Relaxed structures from a DFT study of La on Cu's site at the top of the slip by 1/2[1-10] on (110) in Cu (Fm-3m)

They can include metastable forms and reference structures, such as a clean host or a free molecule. Learned potentials proposed many of the starting structures, and made any amorphous part.

A guest at one site (Cu135La), relaxed in r2SCAN with the slip held:
136
Lattice="5.0568 -7.1514 0 5.0568 7.1514 0 0 -1.7878 21.5596" pbc="T T T"
Cu 3.795 -5.361 0.699
Cu 6.319 -5.361 0.699
Cu 1.263 -1.793 0.69
Cu 3.792 -1.783 0.703
Cu 6.322 -1.783 0.703
Cu 8.85 -1.793 0.69
Cu 3.791 1.786 0.697
Cu 6.323 1.786 0.697
Cu 5.057 -7.153 1.923
Cu 2.529 -3.576 1.946
Cu 7.584 -3.576 1.946
Cu 2.527 0 1.944
Cu 7.586 0 1.944
Cu 5.057 3.568 1.944
Cu 5.057 -3.567 1.954
Cu 5.057 0.001 1.962
Cu 3.791 -5.359 3.187
Cu 6.323 -5.359 3.187
Cu 1.267 -1.793 3.181
Cu 3.794 -1.78 3.213
Cu 6.32 -1.78 3.213
Cu 8.846 -1.793 3.181
Cu 3.794 1.781 3.207
Cu 6.319 1.781 3.207
Cu 5.057 -7.152 4.38
Cu 2.528 -3.575 4.442
Cu 5.057 -3.568 4.45
Cu 7.586 -3.575 4.442
Cu 2.535 0 4.448
Cu 7.578 0 4.448
Cu 5.057 3.567 4.442
Cu 5.057 0 4.488
Cu 3.795 -5.371 5.662
Cu 6.318 -5.371 5.662
Cu 1.262 -1.781 5.658
Cu 3.799 -1.79 5.735
Cu 6.314 -1.79 5.735
Cu 8.852 -1.781 5.658
Cu 3.801 1.79 5.73
Cu 6.313 1.79 5.73
Cu 5.057 -7.153 6.85
Cu 2.527 -3.575 6.907
Cu 7.586 -3.575 6.907
Cu 2.542 0.001 6.944
Cu 7.572 0.001 6.944
Cu 5.057 3.596 6.949
Cu 5.057 -3.597 6.956
Cu 5.057 -0.001 7.011
Cu 3.684 -5.309 8.131
Cu 6.429 -5.309 8.131
Cu 1.369 -1.84 8.128
Cu 8.745 -1.84 8.128
Cu 3.838 -1.862 8.302
Cu 6.275 -1.862 8.302
Cu 3.839 1.859 8.299
Cu 6.274 1.859 8.299
Cu 2.745 -0.001 9.383
Cu 7.369 -0.001 9.383
Cu 5.057 -3.754 9.473
Cu 2.526 -3.576 9.492
Cu 7.587 -3.576 9.492
Cu 5.057 -0.003 9.483
Cu 5.057 3.755 9.463
La 5.057 -7.147 9.688
Cu 5.057 -1.855 10.902
Cu 5.057 1.856 10.894
Cu 2.438 -1.747 10.974
Cu 7.676 -1.747 10.974
Cu 2.438 1.747 10.974
Cu 7.676 1.747 10.974
Cu 5.057 -5.185 11.368
Cu 5.057 5.183 11.364
Cu 3.797 0.001 12.074
Cu 6.317 0.001 12.074
Cu 3.744 -3.476 12.22
Cu 6.37 -3.476 12.22
Cu 3.74 3.476 12.214
Cu 6.373 3.476 12.214
Cu 1.265 -0.001 12.363
Cu 8.848 -0.001 12.363
Cu 5.057 -1.745 13.434
Cu 5.057 1.746 13.428
Cu 2.51 -1.781 13.491
Cu 7.604 -1.781 13.491
Cu 2.508 1.78 13.491
Cu 7.606 1.78 13.491
Cu 5.057 -5.353 13.669
Cu 5.057 5.355 13.665
Cu 3.793 -3.542 14.745
Cu 6.32 -3.542 14.745
Cu 3.785 -0.001 14.693
Cu 6.329 -0.001 14.693
Cu 3.792 3.542 14.74
Cu 6.322 3.542 14.74
Cu 1.268 0.001 14.836
Cu 8.845 0.001 14.836
Cu 2.522 -1.791 15.997
Cu 5.057 -1.765 15.979
Cu 7.592 -1.791 15.997
Cu 2.521 1.792 15.997
Cu 5.057 1.764 15.971
Cu 7.592 1.792 15.997
Cu 5.057 -5.341 16.074
Cu 5.057 5.342 16.067
Cu 3.784 0 17.231
Cu 6.329 0 17.231
Cu 3.791 3.558 17.25
Cu 6.322 3.558 17.25
Cu 3.791 -3.558 17.255
Cu 6.323 -3.558 17.255
Cu 1.261 0 17.294
Cu 8.853 0 17.294
Cu 5.057 -5.351 18.533
Cu 2.523 -1.789 18.502
Cu 5.057 -1.777 18.496
Cu 7.59 -1.789 18.502
Cu 2.524 1.789 18.503
Cu 5.057 1.776 18.49
Cu 7.589 1.789 18.503
Cu 5.057 5.352 18.526
Cu 3.791 -0.002 19.747
Cu 6.323 -0.002 19.747
Cu 3.793 -3.566 19.76
Cu 6.321 -3.566 19.76
Cu 1.262 0.001 19.772
Cu 8.851 0.001 19.772
Cu 3.792 3.566 19.753
Cu 6.321 3.566 19.753
Cu 5.057 -5.355 21.018
Cu 2.525 -1.787 21.004
Cu 5.057 -1.783 21.01
Cu 7.588 -1.787 21.004
Cu 2.526 1.787 21.005
Cu 5.057 1.779 20.999
Cu 7.587 1.787 21.005
Cu 5.057 5.358 21.003

A guest at one site (Cu135La), relaxed in r2SCAN with the slip held:
136
Lattice="5.0568 -7.1514 0 5.0568 7.1514 0 0 -1.7878 21.5596" pbc="T T T"
Cu 3.792 -5.363 0.689
Cu 6.321 -5.364 0.673
Cu 1.264 -1.789 0.687
Cu 3.793 -1.789 0.685
Cu 6.321 -1.786 0.693
Cu 8.849 -1.789 0.685
Cu 3.793 1.788 0.689
Cu 6.321 1.788 0.692
Cu 5.053 -7.151 1.938
Cu 2.525 -3.579 1.944
Cu 5.054 -3.576 1.941
Cu 7.588 -3.576 1.941
Cu 2.532 0 1.938
Cu 5.059 0.003 1.948
Cu 7.583 0.003 1.948
Cu 5.06 3.573 1.944
Cu 3.788 -5.363 3.206
Cu 6.321 -5.364 3.152
Cu 1.264 -1.783 3.196
Cu 3.792 -1.788 3.183
Cu 6.321 -1.793 3.203
Cu 8.85 -1.788 3.183
Cu 3.798 1.788 3.206
Cu 6.321 1.787 3.205
Cu 5.059 -7.138 4.436
Cu 5.059 -3.589 4.438
Cu 7.583 -3.589 4.438
Cu 2.526 0.013 4.436
Cu 2.522 -3.571 4.452
Cu 5.062 -0.005 4.457
Cu 7.58 -0.005 4.457
Cu 5.063 3.581 4.452
Cu 3.79 -5.364 5.736
Cu 6.321 -5.364 5.659
Cu 1.264 -1.76 5.723
Cu 3.791 -1.786 5.651
Cu 6.321 -1.815 5.733
Cu 8.851 -1.786 5.651
Cu 3.795 1.787 5.736
Cu 6.321 1.786 5.707
Cu 4.98 -7.206 6.933
Cu 2.497 -3.531 6.946
Cu 4.977 -3.518 6.932
Cu 7.664 -3.518 6.932
Cu 2.605 -0.055 6.933
Cu 5.088 3.62 6.946
Cu 5.088 -0.048 6.955
Cu 7.554 -0.048 6.955
Cu 3.796 -1.788 8.234
Cu 8.846 -1.788 8.234
Cu 6.321 1.785 8.207
Cu 3.628 -5.365 8.277
Cu 3.957 1.786 8.277
Cu 6.321 -1.988 8.405
Cu 1.264 -1.594 8.377
La 6.321 -5.35 8.563
Cu 2.408 -3.535 9.381
Cu 5.172 -0.036 9.398
Cu 7.47 -0.036 9.398
Cu 5.177 3.616 9.381
Cu 4.709 -7.251 9.704
Cu 4.689 -3.48 9.722
Cu 7.953 -3.48 9.722
Cu 2.876 -0.1 9.704
Cu 4.98 1.796 10.898
Cu 7.662 1.796 10.898
Cu 2.509 -1.901 11.058
Cu 5.085 -1.68 11.063
Cu 7.557 -1.68 11.063
Cu 5.076 5.251 11.058
Cu 5.054 -5.367 11.15
Cu 2.531 1.784 11.15
Cu 3.817 -3.566 12.222
Cu 6.321 -3.538 12.163
Cu 1.264 -0.044 12.157
Cu 3.773 -0.01 12.214
Cu 8.869 -0.01 12.214
Cu 6.321 0.107 12.164
Cu 6.321 3.476 12.164
Cu 3.768 3.585 12.222
Cu 5.072 -5.365 13.544
Cu 2.52 -1.81 13.493
Cu 5.069 -1.764 13.496
Cu 7.573 -1.764 13.496
Cu 2.513 1.787 13.544
Cu 5.032 1.787 13.46
Cu 7.61 1.787 13.46
Cu 5.065 5.342 13.493
Cu 3.801 -3.572 14.733
Cu 6.321 -3.56 14.728
Cu 1.264 -0.017 14.723
Cu 3.786 -0.003 14.731
Cu 6.321 0.022 14.719
Cu 8.856 -0.003 14.731
Cu 3.785 3.579 14.733
Cu 6.321 3.555 14.712
Cu 5.063 -5.365 16.006
Cu 2.528 -1.796 15.986
Cu 5.058 -1.779 15.988
Cu 7.584 -1.779 15.988
Cu 2.522 1.787 16.006
Cu 5.051 1.788 15.977
Cu 7.591 1.788 15.977
Cu 5.057 5.356 15.986
Cu 3.795 -3.575 17.237
Cu 6.321 -3.569 17.237
Cu 1.264 -0.008 17.232
Cu 3.79 0 17.236
Cu 6.321 0.007 17.233
Cu 8.852 0 17.236
Cu 3.79 3.576 17.237
Cu 6.321 3.569 17.227
Cu 5.059 -5.363 18.497
Cu 2.529 -1.791 18.49
Cu 5.058 -1.784 18.492
Cu 7.584 -1.784 18.492
Cu 2.526 1.788 18.497
Cu 5.057 1.787 18.488
Cu 7.585 1.787 18.488
Cu 5.057 5.36 18.49
Cu 3.794 -3.576 19.742
Cu 6.321 -3.574 19.745
Cu 1.264 -0.002 19.733
Cu 3.791 0.001 19.742
Cu 6.321 0.001 19.746
Cu 8.851 0.001 19.742
Cu 3.791 3.575 19.742
Cu 6.321 3.574 19.738
Cu 5.059 -5.363 20.999
Cu 2.528 -1.789 20.995
Cu 5.056 -1.787 20.998
Cu 7.586 -1.787 20.998
Cu 2.527 1.788 20.999
Cu 5.057 1.788 20.995
Cu 7.585 1.788 20.995
Cu 5.057 5.363 20.995

A guest at one site (Cu135La), relaxed in r2SCAN with the slip held:
136
Lattice="5.0568 -7.1514 0 5.0568 7.1514 0 0 -1.7878 21.5596" pbc="T T T"
Cu 3.79 -5.358 0.665
Cu 6.323 -5.358 0.665
Cu 1.267 -1.793 0.662
Cu 3.792 -1.781 0.684
Cu 6.321 -1.781 0.684
Cu 8.846 -1.793 0.662
Cu 3.793 1.78 0.681
Cu 6.32 1.78 0.681
Cu 5.057 -7.151 1.852
Cu 2.528 -3.575 1.918
Cu 5.057 -3.568 1.93
Cu 7.586 -3.575 1.918
Cu 2.529 0 1.938
Cu 7.585 0 1.938
Cu 5.057 3.567 1.927
Cu 5.057 -0.001 1.956
Cu 3.797 -5.366 3.159
Cu 6.317 -5.366 3.159
Cu 1.26 -1.785 3.155
Cu 3.793 -1.78 3.205
Cu 6.321 -1.78 3.205
Cu 8.853 -1.785 3.155
Cu 3.795 1.78 3.2
Cu 6.319 1.78 3.2
Cu 5.057 -7.151 4.308
Cu 2.527 -3.575 4.384
Cu 5.057 -3.567 4.446
Cu 7.586 -3.575 4.384
Cu 5.057 3.567 4.44
Cu 2.519 0.001 4.473
Cu 5.057 -0.001 4.48
Cu 7.594 0.001 4.473
Cu 1.35 -1.906 5.647
Cu 8.764 -1.906 5.647
Cu 3.703 -5.243 5.653
Cu 6.411 -5.243 5.653
Cu 3.816 -1.833 5.743
Cu 6.297 -1.833 5.743
Cu 3.817 1.83 5.738
Cu 6.297 1.83 5.738
Cu 5.057 -3.634 7.039
Cu 2.688 -0.001 6.967
Cu 5.057 -0.002 6.985
Cu 7.425 -0.001 6.967
Cu 5.057 3.634 7.028
La 5.057 -7.149 7.068
Cu 2.527 -3.575 7.064
Cu 7.586 -3.575 7.064
Cu 3.791 -1.811 8.315
Cu 6.323 -1.811 8.315
Cu 3.791 1.809 8.308
Cu 6.322 1.809 8.308
Cu 3.751 -5.239 8.549
Cu 6.362 -5.239 8.549
Cu 1.308 -1.91 8.539
Cu 8.806 -1.91 8.539
Cu 2.545 0 9.428
Cu 5.057 0 9.436
Cu 7.569 0 9.428
Cu 5.057 3.472 9.547
Cu 5.057 -3.47 9.56
Cu 2.525 -3.576 9.678
Cu 7.589 -3.576 9.678
Cu 5.057 -7.153 9.774
Cu 5.057 -5.277 11.037
Cu 2.518 -1.704 11.027
Cu 5.057 -1.703 11.036
Cu 7.596 -1.704 11.027
Cu 2.516 1.704 11.028
Cu 5.057 1.707 11.03
Cu 7.598 1.704 11.028
Cu 5.057 5.274 11.034
Cu 3.781 -3.535 12.147
Cu 6.333 -3.535 12.147
Cu 3.777 3.536 12.146
Cu 6.336 3.536 12.146
Cu 1.232 0 12.209
Cu 3.786 0 12.237
Cu 6.328 0 12.237
Cu 8.881 0 12.209
Cu 5.057 -5.334 13.473
Cu 2.515 -1.794 13.477
Cu 5.057 -1.791 13.493
Cu 7.599 -1.794 13.477
Cu 2.514 1.794 13.476
Cu 5.057 1.792 13.487
Cu 7.6 1.794 13.476
Cu 5.057 5.333 13.467
Cu 3.79 -3.569 14.71
Cu 6.324 -3.569 14.71
Cu 1.259 -0.001 14.718
Cu 3.787 0 14.728
Cu 6.327 0 14.728
Cu 8.855 -0.001 14.718
Cu 3.791 3.57 14.707
Cu 6.323 3.57 14.707
Cu 5.057 -5.357 15.966
Cu 2.525 -1.789 15.971
Cu 5.057 -1.789 15.98
Cu 7.588 -1.789 15.971
Cu 2.526 1.789 15.972
Cu 5.057 1.787 15.976
Cu 7.588 1.789 15.972
Cu 5.057 5.358 15.959
Cu 3.793 -3.572 17.222
Cu 6.321 -3.572 17.222
Cu 1.262 0.001 17.22
Cu 3.792 -0.002 17.226
Cu 6.322 -0.002 17.226
Cu 8.852 0.001 17.22
Cu 3.792 3.573 17.218
Cu 6.321 3.573 17.218
Cu 5.057 -5.36 18.473
Cu 2.525 -1.787 18.473
Cu 5.057 -1.788 18.486
Cu 7.588 -1.787 18.473
Cu 2.527 1.787 18.473
Cu 5.057 1.784 18.477
Cu 7.587 1.787 18.473
Cu 5.057 5.364 18.457
Cu 3.79 -3.575 19.732
Cu 6.323 -3.575 19.732
Cu 1.262 0.002 19.725
Cu 3.791 -0.002 19.731
Cu 6.323 -0.002 19.731
Cu 8.852 0.002 19.725
Cu 3.794 3.574 19.722
Cu 6.32 3.574 19.722
Cu 5.057 -5.356 20.982
Cu 2.526 -1.787 20.98
Cu 5.057 -1.789 20.993
Cu 7.587 -1.787 20.98
Cu 2.528 1.787 20.978
Cu 5.057 1.781 20.983
Cu 7.585 1.787 20.978
Cu 5.057 5.364 20.952

A guest at one site (Cu135La), relaxed in r2SCAN with the slip held:
136
Lattice="5.0568 -7.1514 0 5.0568 7.1514 0 0 -1.7878 21.5596" pbc="T T T"
La 6.321 -5.363 0.718
Cu 3.792 -1.788 0.715
Cu 6.321 -1.83 0.72
Cu 8.849 -1.788 0.715
Cu 1.264 -1.746 0.711
Cu 3.953 1.788 0.716
Cu 6.321 1.787 0.715
Cu 8.689 1.788 0.716
Cu 2.506 -3.549 1.998
Cu 5.079 -0.026 2.003
Cu 7.563 -0.026 2.003
Cu 5.079 3.602 1.998
Cu 4.97 -3.451 2.108
Cu 7.672 -3.451 2.108
Cu 2.616 -0.126 2.102
Cu 10.025 -0.126 2.102
Cu 3.805 -5.364 3.263
Cu 1.264 -1.808 3.305
Cu 6.321 -1.768 3.312
Cu 3.78 1.787 3.263
Cu 6.321 1.789 3.26
Cu 3.793 -1.788 3.379
Cu 8.849 -1.788 3.379
Cu 6.321 -5.363 3.463
Cu 2.529 -3.589 4.54
Cu 5.058 0.013 4.545
Cu 7.584 0.013 4.545
Cu 5.056 3.563 4.54
Cu 5.062 -7.151 4.592
Cu 5.061 -3.576 4.595
Cu 7.581 -3.576 4.595
Cu 2.523 0.001 4.592
Cu 3.796 -5.364 5.814
Cu 1.264 -1.799 5.827
Cu 3.793 -1.788 5.843
Cu 6.321 -1.776 5.831
Cu 8.849 -1.788 5.843
Cu 3.79 1.787 5.814
Cu 6.321 1.788 5.795
Cu 6.321 -5.363 5.918
Cu 2.529 -3.586 7.049
Cu 5.056 3.565 7.049
Cu 5.055 -7.158 7.073
Cu 5.054 -3.569 7.076
Cu 7.588 -3.569 7.076
Cu 2.53 -0.007 7.073
Cu 5.056 0.01 7.053
Cu 7.586 0.01 7.053
Cu 3.798 -5.364 8.368
Cu 6.321 -5.362 8.41
Cu 1.264 -1.796 8.365
Cu 3.791 -1.787 8.37
Cu 6.321 -1.781 8.366
Cu 8.851 -1.787 8.37
Cu 3.787 1.787 8.368
Cu 6.321 1.786 8.351
Cu 5.057 -7.157 9.513
Cu 2.529 -3.582 9.497
Cu 5.055 -3.566 9.515
Cu 7.587 -3.566 9.515
Cu 2.528 -0.005 9.513
Cu 5.056 0.003 9.502
Cu 7.586 0.003 9.502
Cu 5.057 3.569 9.497
Cu 5.057 -5.361 10.974
Cu 2.53 -1.799 10.972
Cu 5.06 -1.778 10.981
Cu 7.582 -1.778 10.981
Cu 2.528 1.79 10.974
Cu 5.058 1.786 10.974
Cu 7.584 1.786 10.974
Cu 5.055 5.353 10.972
Cu 3.795 -3.576 12.112
Cu 6.321 -3.571 12.114
Cu 1.264 -0.003 12.091
Cu 3.788 0.001 12.112
Cu 6.321 0.004 12.129
Cu 8.854 0.001 12.112
Cu 3.79 3.575 12.112
Cu 6.321 3.57 12.115
Cu 5.06 -5.361 13.417
Cu 2.527 -1.792 13.414
Cu 5.055 -1.785 13.426
Cu 7.587 -1.785 13.426
Cu 2.525 1.791 13.417
Cu 5.054 1.786 13.422
Cu 7.588 1.786 13.422
Cu 5.058 5.36 13.414
Cu 3.793 -3.577 14.648
Cu 1.264 0 14.617
Cu 3.792 3.575 14.648
Cu 6.321 -3.567 14.655
Cu 3.789 0.001 14.652
Cu 6.321 0 14.666
Cu 8.853 0.001 14.652
Cu 6.321 3.568 14.653
Cu 5.055 -5.357 15.904
Cu 2.531 -1.794 15.902
Cu 5.056 -1.779 15.926
Cu 7.586 -1.779 15.926
Cu 2.53 1.794 15.904
Cu 5.057 1.779 15.922
Cu 7.585 1.779 15.922
Cu 5.054 5.357 15.902
Cu 1.264 -0.001 17.079
Cu 3.793 -3.575 17.15
Cu 6.321 -3.565 17.167
Cu 3.791 0.001 17.178
Cu 6.321 0 17.195
Cu 8.851 0.001 17.178
Cu 3.792 3.576 17.15
Cu 6.321 3.564 17.163
Cu 5.062 -5.364 18.397
Cu 2.524 -1.787 18.394
Cu 5.056 -1.775 18.447
Cu 7.586 -1.775 18.447
Cu 2.524 1.787 18.397
Cu 5.058 1.775 18.443
Cu 7.584 1.775 18.443
Cu 5.062 5.364 18.394
Cu 1.264 0 19.532
Cu 3.792 -3.576 19.614
Cu 3.793 3.576 19.614
Cu 6.321 -3.555 19.687
Cu 3.78 0.001 19.729
Cu 6.321 -0.001 19.731
Cu 8.862 0.001 19.729
Cu 6.321 3.555 19.68
Cu 4.968 -5.239 20.89
Cu 2.614 -1.912 20.884
Cu 2.617 1.913 20.89
Cu 4.971 5.24 20.884
Cu 5.079 -1.814 20.992
Cu 7.563 -1.814 20.992
Cu 5.079 1.813 20.988
Cu 7.563 1.813 20.988

A guest at one site (Cu135La), relaxed in r2SCAN with the slip held:
136
Lattice="5.0568 -7.1514 0 5.0568 7.1514 0 0 -1.7878 21.5596" pbc="T T T"
Cu 1.242 -1.762 0.733
Cu 8.872 -1.762 0.733
Cu 3.814 1.764 0.738
Cu 6.299 1.764 0.738
Cu 3.707 -1.665 0.844
Cu 6.407 -1.665 0.844
Cu 1.352 1.664 0.838
Cu 8.762 1.664 0.838
Cu 5.057 -7.171 2.038
Cu 2.54 -3.576 1.997
Cu 7.574 -3.576 1.997
Cu 5.057 0.02 2.044
Cu 5.057 3.576 1.994
Cu 2.529 0 2.11
Cu 7.584 0 2.11
Cu 5.057 -3.576 2.195
Cu 3.797 -5.363 3.331
Cu 6.316 -5.363 3.331
Cu 1.265 -1.801 3.28
Cu 3.797 -1.788 3.335
Cu 6.316 -1.788 3.335
Cu 8.849 -1.801 3.28
Cu 3.794 1.801 3.285
Cu 6.32 1.801 3.285
Cu 2.531 -3.576 4.544
Cu 7.583 -3.576 4.544
Cu 5.057 3.576 4.527
Cu 5.057 -7.163 4.554
Cu 5.057 -3.575 4.641
Cu 2.528 0 4.57
Cu 5.057 0.013 4.558
Cu 7.585 0 4.57
Cu 3.791 -5.369 5.828
Cu 6.322 -5.369 5.828
Cu 1.265 -1.797 5.805
Cu 3.791 -1.781 5.832
Cu 6.323 -1.781 5.832
Cu 8.848 -1.797 5.805
Cu 3.792 1.797 5.809
Cu 6.321 1.797 5.809
Cu 5.057 -7.161 7.048
Cu 5.057 3.574 7.038
Cu 2.532 -3.576 7.052
Cu 5.057 -3.575 7.086
Cu 7.581 -3.576 7.052
Cu 2.527 0.001 7.056
Cu 5.057 0.01 7.052
Cu 7.587 0.001 7.056
Cu 1.266 -1.793 8.348
Cu 8.847 -1.793 8.348
Cu 3.797 -5.364 8.361
Cu 6.316 -5.364 8.361
Cu 3.794 -1.783 8.362
Cu 6.319 -1.783 8.362
Cu 3.789 1.789 8.351
Cu 6.325 1.789 8.351
Cu 5.057 -7.166 9.491
Cu 2.529 -3.576 9.498
Cu 5.057 -3.567 9.518
Cu 7.584 -3.576 9.498
Cu 2.524 0 9.498
Cu 5.057 0.012 9.499
Cu 7.59 0 9.498
Cu 5.057 3.57 9.486
Cu 5.057 -5.373 10.942
Cu 2.533 -1.788 10.962
Cu 5.057 -1.773 10.97
Cu 7.581 -1.788 10.962
Cu 2.527 1.788 10.962
Cu 5.057 1.794 10.975
Cu 7.586 1.788 10.962
Cu 5.057 5.352 10.961
Cu 3.797 -3.575 12.099
Cu 6.316 -3.575 12.099
Cu 1.262 -0.005 12.098
Cu 3.79 0.005 12.112
Cu 6.323 0.005 12.112
Cu 8.851 -0.005 12.098
Cu 3.789 3.575 12.109
Cu 6.325 3.575 12.109
Cu 5.057 -5.364 13.374
Cu 2.53 -1.789 13.404
Cu 5.057 -1.778 13.412
Cu 7.584 -1.789 13.404
Cu 2.524 1.788 13.408
Cu 5.057 1.789 13.422
Cu 7.589 1.788 13.408
Cu 5.057 5.354 13.408
Cu 3.791 -3.57 14.632
Cu 6.322 -3.57 14.632
Cu 1.266 -0.006 14.629
Cu 8.847 -0.006 14.629
Cu 3.792 0.009 14.655
Cu 6.322 0.009 14.655
Cu 3.792 3.567 14.651
Cu 6.321 3.567 14.651
Cu 5.057 -5.364 15.819
Cu 2.528 -1.787 15.89
Cu 5.057 -1.776 15.906
Cu 7.585 -1.787 15.89
Cu 2.526 1.788 15.916
Cu 5.057 1.788 15.933
Cu 7.587 1.788 15.916
Cu 5.057 5.351 15.902
Cu 3.797 -3.576 17.129
Cu 6.316 -3.576 17.129
Cu 1.259 0 17.125
Cu 8.854 0 17.125
Cu 3.792 0.013 17.181
Cu 6.322 0.013 17.181
Cu 3.794 3.563 17.176
Cu 6.32 3.563 17.176
Cu 5.057 -5.363 18.265
Cu 2.528 -1.788 18.351
Cu 5.057 -1.768 18.422
Cu 7.586 -1.788 18.351
Cu 5.057 5.343 18.416
Cu 2.517 1.788 18.463
Cu 5.057 1.787 18.466
Cu 7.597 1.788 18.463
Cu 3.705 -3.452 19.622
Cu 6.408 -3.452 19.622
Cu 1.35 -0.123 19.616
Cu 8.763 -0.123 19.616
Cu 3.815 -0.026 19.727
Cu 6.299 -0.026 19.727
Cu 3.814 3.6 19.722
Cu 6.299 3.6 19.722
La 5.057 -5.364 21.01
Cu 2.528 -1.788 21.01
Cu 5.057 -1.829 21.015
Cu 7.585 -1.788 21.01
Cu 2.689 1.788 21.01
Cu 5.057 1.788 21.01
Cu 7.425 1.788 21.01
Cu 5.057 5.405 21.005
